Relaxed point defects in GeSe2 (P42/nmc)

Each is one defect in a periodic cell, named by the atoms that it adds and removes. Nearby atoms may have rearranged, and its site needn't be the most stable one. Unless it was free, the lattice is the bulk crystal's, which may come from another functional.

One Se vacancy (Ge16Se31, charge -2), relaxed in r2SCAN+rVV10:
47
Lattice="7.3532 7.3532 0 -7.3532 7.3532 0 0 0 11.3489" pbc="T T T"
Ge 0.017 7.339 0.097
Ge 0.002 11.066 0.096
Ge 0.009 0.281 0.177
Ge -0.023 3.418 0.235
Se 3.956 9.187 1.433
Se -3.672 5.504 1.453
Se 3.684 5.522 1.459
Se -3.946 9.186 1.455
Se 0.006 5.582 1.597
Se -0.002 9.205 1.579
Se 0.004 12.847 1.573
Se -1.805 3.663 4.14
Se 1.859 3.665 4.123
Se -5.49 7.368 4.127
Se -1.805 7.356 4.128
Se 1.878 7.375 4.134
Se 5.54 7.369 4.139
Se -1.801 11.034 4.128
Se 1.877 11.019 4.138
Ge -5.514 5.514 5.642
Ge -1.833 5.515 5.643
Ge 1.839 5.522 5.633
Ge 5.519 5.52 5.644
Ge 1.795 1.841 5.666
Ge -1.891 9.194 5.652
Ge 1.804 9.195 5.676
Ge 5.462 9.193 5.683
Se -0.047 1.844 7.19
Se -3.671 5.519 7.161
Se 0.006 5.514 7.167
Se 3.677 5.518 7.157
Se -3.726 9.194 7.185
Se -0.055 9.196 7.182
Se 3.619 9.193 7.211
Se 0.002 12.871 7.172
Se 1.768 3.743 9.824
Se -1.761 3.761 9.777
Se -5.547 7.257 9.786
Se 5.594 7.256 9.76
Se -1.793 7.399 9.879
Se 1.836 7.394 9.869
Se -1.812 10.984 9.881
Se 1.82 10.981 9.872
Ge -3.587 3.686 11.25
Ge 3.779 7.335 11.248
Ge 3.6 3.688 11.278
Ge -3.739 7.338 11.268

One Se vacancy (Ge16Se31, charge -1, atomic moments summing to 0.7 μB), relaxed in r2SCAN+rVV10:
47
Lattice="7.3532 7.3532 0 -7.3532 7.3532 0 0 0 11.3489" pbc="T T T"
Ge 0.017 0.28 0.123
Ge 0.003 3.401 0.147
Ge 0.015 7.314 0.067
Ge 0.007 11.087 0.06
Se -3.686 5.506 1.49
Se -0.016 5.492 1.548
Se 3.669 5.517 1.49
Se -3.931 9.185 1.486
Se -0.008 9.205 1.547
Se 3.926 9.187 1.459
Se -0.015 12.913 1.539
Se -1.81 3.664 4.146
Se 1.86 3.666 4.128
Se -5.489 7.366 4.133
Se -1.812 7.357 4.127
Se 1.88 7.368 4.129
Se 5.541 7.372 4.148
Se -1.81 11.034 4.128
Se 1.877 11.025 4.131
Ge -5.51 5.513 5.642
Ge -1.83 5.518 5.642
Ge 1.846 5.523 5.635
Ge -1.885 9.194 5.649
Ge -1.83 12.871 5.644
Ge 1.796 1.841 5.666
Ge 1.8 9.196 5.663
Ge 5.468 9.195 5.687
Se -0.041 1.845 7.196
Se -3.666 5.516 7.16
Se 0.011 5.524 7.162
Se 3.684 5.521 7.159
Se -3.72 9.194 7.177
Se -0.051 9.196 7.177
Se 3.615 9.193 7.198
Se 0.006 12.865 7.171
Se -1.768 3.724 9.807
Se 1.793 3.718 9.828
Se -5.544 7.309 9.811
Se 5.589 7.302 9.794
Se -1.815 7.382 9.875
Se 1.849 7.383 9.862
Se -1.827 11.001 9.872
Se 1.843 10.998 9.859
Ge -3.606 3.688 11.292
Ge 3.621 3.682 11.314
Ge -3.726 7.339 11.31
Ge 3.755 7.334 11.29

One Ge vacancy (Ge15Se32, charge -4), loosely relaxed in r2SCAN+rVV10:
47
Lattice="7.3532 7.3532 0 -7.3532 7.3532 0 0 0 11.3489" pbc="T T T"
Ge -3.658 3.676 0.012
Ge -3.657 11.028 0.01
Ge 0.012 3.573 0.216
Ge 0.012 11.133 0.218
Se 3.636 5.559 1.442
Se 3.636 9.143 1.442
Se -3.68 5.551 1.461
Se -0.031 5.589 1.504
Se -0.029 9.116 1.504
Se -3.678 9.153 1.459
Se -0.044 1.901 1.709
Se -0.046 12.805 1.71
Se -1.681 3.681 4.094
Se 1.926 3.675 4.128
Se -5.497 7.352 4.131
Se 5.569 7.353 4.071
Se -1.681 11.025 4.094
Se 1.927 11.03 4.129
Se -1.811 7.353 4.222
Se 1.846 7.353 4.181
Ge 5.515 5.519 5.603
Ge 5.514 9.188 5.602
Ge 1.829 1.837 5.663
Ge -1.893 5.472 5.69
Ge 1.851 5.488 5.677
Ge -1.894 9.233 5.69
Ge 1.851 9.217 5.677
Ge 1.829 12.868 5.665
Se -0.035 1.811 7.163
Se -0.01 5.53 7.181
Se 3.7 5.544 7.176
Se -3.734 5.554 7.238
Se -3.734 9.152 7.238
Se -0.011 9.175 7.18
Se 3.7 9.161 7.177
Se -0.036 12.894 7.165
Se 5.526 7.35 9.722
Se -5.649 7.353 9.833
Se -1.875 7.351 9.804
Se 1.796 7.354 9.783
Se -1.762 3.679 9.92
Se 1.813 3.69 9.921
Se -1.76 11.024 9.92
Se 1.812 11.011 9.923
Ge 3.795 7.351 11.144
Ge -3.867 7.351 11.183
Ge -0.031 7.352 11.286

One Ge vacancy (Ge15Se32, charge -3, atomic moments summing to 0.7 μB), relaxed in r2SCAN+rVV10:
47
Lattice="7.3532 7.3532 0 -7.3532 7.3532 0 0 0 11.3489" pbc="T T T"
Ge -3.672 3.683 0.025
Ge -3.672 11.02 0.025
Ge -0.023 3.558 0.224
Ge -0.023 11.146 0.224
Se 3.605 5.552 1.447
Se 3.604 9.15 1.445
Se -3.659 5.529 1.513
Se -0.028 5.589 1.472
Se -0.025 9.115 1.472
Se -3.66 9.173 1.512
Se -0.068 1.907 1.734
Se -0.069 12.797 1.733
Se 5.579 7.353 4.045
Se -1.685 3.701 4.085
Se 1.925 3.7 4.112
Se -5.488 7.353 4.088
Se -1.685 11.005 4.086
Se 1.925 11.006 4.111
Se -1.806 7.353 4.215
Se 1.858 7.352 4.18
Ge -1.833 1.836 5.571
Ge 1.841 1.841 5.613
Ge -5.512 5.511 5.613
Ge -1.832 12.87 5.571
Ge -1.871 5.482 5.689
Ge 1.856 5.495 5.678
Ge -1.871 9.223 5.688
Ge 1.855 9.21 5.677
Se -0.015 1.807 7.116
Se -0.015 12.899 7.116
Se -3.736 5.539 7.2
Se 0 5.522 7.194
Se 3.721 5.542 7.157
Se -3.736 9.168 7.2
Se 0 9.184 7.193
Se 3.72 9.163 7.157
Se -1.9 7.351 9.808
Se 1.838 7.353 9.772
Se 5.573 7.352 9.779
Se 1.795 3.572 9.915
Se -1.793 3.656 9.909
Se -1.793 11.05 9.908
Se 1.795 11.132 9.915
Se -5.737 7.351 10.052
Ge 3.808 7.35 11.18
Ge -3.818 7.35 11.285
Ge -0.02 7.352 11.258

One interstitial Ge atom (Ge17Se32, charge +2), loosely relaxed in r2SCAN+rVV10:
49
Lattice="7.3532 7.3532 0 -7.3532 7.3532 0 0 0 11.3489" pbc="T T T"
Se -0.185 1.816 1.408
Se -3.64 5.54 1.441
Se -3.633 9.141 1.443
Se -0.171 12.876 1.403
Se -0.063 5.522 1.516
Se 3.618 5.506 1.523
Se -0.067 9.178 1.51
Se 3.616 9.181 1.52
Ge -5.634 7.385 2.174
Se 5.729 7.35 4.128
Se 1.977 7.372 4.052
Se -1.832 3.685 4.151
Se 1.823 3.662 4.178
Se -1.667 7.35 4.197
Se -1.832 11.016 4.153
Se 1.821 11.09 4.168
Se -5.073 7.385 4.583
Ge -1.829 1.84 5.644
Ge 1.852 5.577 5.614
Ge 1.851 9.174 5.605
Ge -1.833 12.865 5.646
Ge -1.814 5.499 5.701
Ge -1.815 9.205 5.702
Ge 1.831 2.031 5.89
Ge 1.829 12.723 5.876
Se 3.667 5.552 7.137
Se 3.667 9.171 7.13
Se 0.047 5.513 7.172
Se 0.049 9.212 7.168
Se -0.074 1.869 7.269
Se -3.625 5.465 7.295
Se -3.62 9.26 7.304
Se -0.072 12.851 7.265
Se -1.709 7.343 9.72
Se 5.413 7.342 9.709
Se -1.911 3.701 9.793
Se 1.781 3.674 9.804
Se 1.857 7.348 9.805
Se -5.483 7.353 9.761
Se -1.913 10.982 9.788
Se 1.782 11.021 9.797
Ge 7.257 7.339 11.142
Ge -3.557 7.334 11.17
Ge 3.608 3.721 11.307
Ge -0.071 3.751 11.294
Ge 0.046 7.347 11.34
Ge 3.647 7.343 11.343
Ge -0.071 10.95 11.288
Ge 3.605 10.968 11.307

One interstitial Ge atom (Ge17Se32, charge +1, atomic moments summing to 0.6 μB), relaxed in r2SCAN+rVV10:
49
Lattice="7.3532 7.3532 0 -7.3532 7.3532 0 0 0 11.3489" pbc="T T T"
Se -0.117 1.807 1.4
Se -0.113 12.883 1.392
Se -0.056 5.524 1.473
Se 3.655 5.522 1.479
Se -3.686 5.576 1.452
Se -3.682 9.1 1.458
Se -0.06 9.179 1.468
Se 3.658 9.173 1.479
Ge -5.638 7.362 2.223
Se 1.976 7.373 4.077
Se 1.798 3.644 4.199
Se -1.848 3.686 4.16
Se 5.764 7.349 4.151
Se -1.679 7.351 4.205
Se -1.85 11.013 4.161
Se 1.796 11.105 4.192
Se -5.039 7.381 4.66
Ge 1.838 5.569 5.626
Ge 1.841 9.18 5.622
Ge -1.827 5.501 5.712
Ge 5.506 5.509 5.654
Ge -1.826 9.204 5.714
Ge 5.51 9.194 5.655
Ge 1.814 2.025 5.925
Ge 1.816 12.726 5.916
Se 3.652 5.56 7.149
Se 3.653 9.163 7.148
Se 0.035 5.527 7.189
Se 0.04 9.199 7.187
Se -0.101 1.866 7.293
Se -3.624 5.448 7.327
Se -3.623 9.274 7.331
Se -0.1 12.861 7.286
Se -1.901 3.69 9.734
Se -1.735 7.347 9.729
Se 5.44 7.347 9.709
Se -5.488 7.35 9.727
Se -1.903 10.994 9.729
Se 1.799 3.713 9.757
Se 1.867 7.347 9.788
Se 1.801 10.992 9.754
Ge -0.065 3.74 11.246
Ge -3.59 7.338 11.188
Ge 7.284 7.344 11.152
Ge -0.066 10.959 11.239
Ge 3.625 3.705 11.29
Ge 0.048 7.349 11.317
Ge 3.66 7.346 11.328
Ge 3.624 10.984 11.287

Ge in place of one Se atom (Ge17Se31, charge -2), relaxed in r2SCAN+rVV10:
48
Lattice="7.3532 7.3532 0 -7.3532 7.3532 0 0 0 11.3489" pbc="T T T"
Ge -3.551 7.34 0.045
Ge 0.172 7.418 0.042
Ge -0.188 3.674 0.083
Ge 4.009 7.287 0.07
Ge -7.209 7.431 0.056
Se 0.188 9.332 1.426
Se 0.021 12.812 1.396
Se -3.65 5.56 1.513
Se 0.017 5.617 1.525
Se -3.812 9.217 1.528
Se 3.698 5.469 1.553
Se 4.56 9.013 1.657
Ge -0.235 1.834 1.833
Se -1.831 3.717 4.131
Se 1.817 3.653 4.102
Se -1.93 7.333 4.134
Se 5.39 7.349 4.052
Se 1.769 7.366 4.117
Se -5.591 7.282 4.195
Se -1.835 11.003 4.161
Se 1.85 11.041 4.189
Ge 1.74 1.818 5.641
Ge 1.85 5.502 5.618
Ge -1.931 9.178 5.64
Ge 5.405 9.172 5.571
Ge -1.849 5.523 5.675
Ge 1.735 9.176 5.662
Ge -1.772 12.89 5.673
Ge 1.818 12.83 5.768
Se -0.132 1.792 7.121
Se 0.026 5.473 7.149
Se 3.646 5.483 7.146
Se 3.599 9.186 7.144
Se -3.654 5.527 7.23
Se -0.111 9.128 7.181
Se -3.787 9.183 7.162
Se 0.01 12.688 7.315
Se 1.64 11.264 9.498
Se -1.946 3.794 9.836
Se 5.713 7.254 9.787
Se -2.017 10.989 9.814
Se 1.68 3.815 9.888
Se -5.352 7.438 9.855
Se -1.666 7.408 9.881
Se 2.121 7.552 9.986
Ge -0.024 11.087 11.139
Ge 3.535 3.683 11.347
Ge 3.449 10.909 11.343

Ge in place of one Se atom (Ge17Se31, charge -1, atomic moments summing to 0.6 μB), relaxed in r2SCAN+rVV10:
48
Lattice="7.3532 7.3532 0 -7.3532 7.3532 0 0 0 11.3489" pbc="T T T"
Ge 3.553 3.66 0.007
Ge -3.579 7.344 0.029
Ge -7.251 7.425 0.039
Ge 0.162 7.415 0.045
Ge -0.156 3.705 0.076
Se 0.002 12.833 1.433
Se -3.673 5.521 1.504
Se 3.697 5.473 1.531
Se 0.007 5.619 1.536
Se 4.411 9.042 1.539
Se -3.852 9.189 1.544
Se 0.186 9.3 1.476
Ge -0.397 1.845 1.793
Se 1.841 3.674 4.114
Se -1.866 7.331 4.142
Se 5.482 7.304 4.138
Se 1.823 7.371 4.145
Se -1.828 3.688 4.152
Se -5.537 7.33 4.15
Se -1.823 10.997 4.163
Se 1.858 11.036 4.178
Ge 1.773 1.834 5.642
Ge 1.819 5.513 5.641
Ge 5.454 9.165 5.627
Ge -1.861 5.518 5.683
Ge -1.908 9.162 5.661
Ge 1.776 9.189 5.682
Ge -1.85 12.834 5.685
Ge 1.814 12.865 5.701
Se -0.072 1.827 7.155
Se -3.695 5.526 7.21
Se -0.001 5.506 7.179
Se 3.629 5.495 7.176
Se -3.761 9.192 7.174
Se -0.079 9.163 7.19
Se 3.633 9.191 7.172
Se -0.02 12.795 7.224
Se 1.69 11.155 9.617
Se 5.69 7.252 9.746
Se -1.906 3.806 9.784
Se -5.38 7.4 9.841
Se -1.977 10.99 9.839
Se 1.702 3.764 9.875
Se -1.683 7.428 9.892
Se 2.057 7.484 9.915
Ge -0.031 11.071 11.23
Ge 3.948 7.252 11.334
Ge 3.563 11.008 11.273
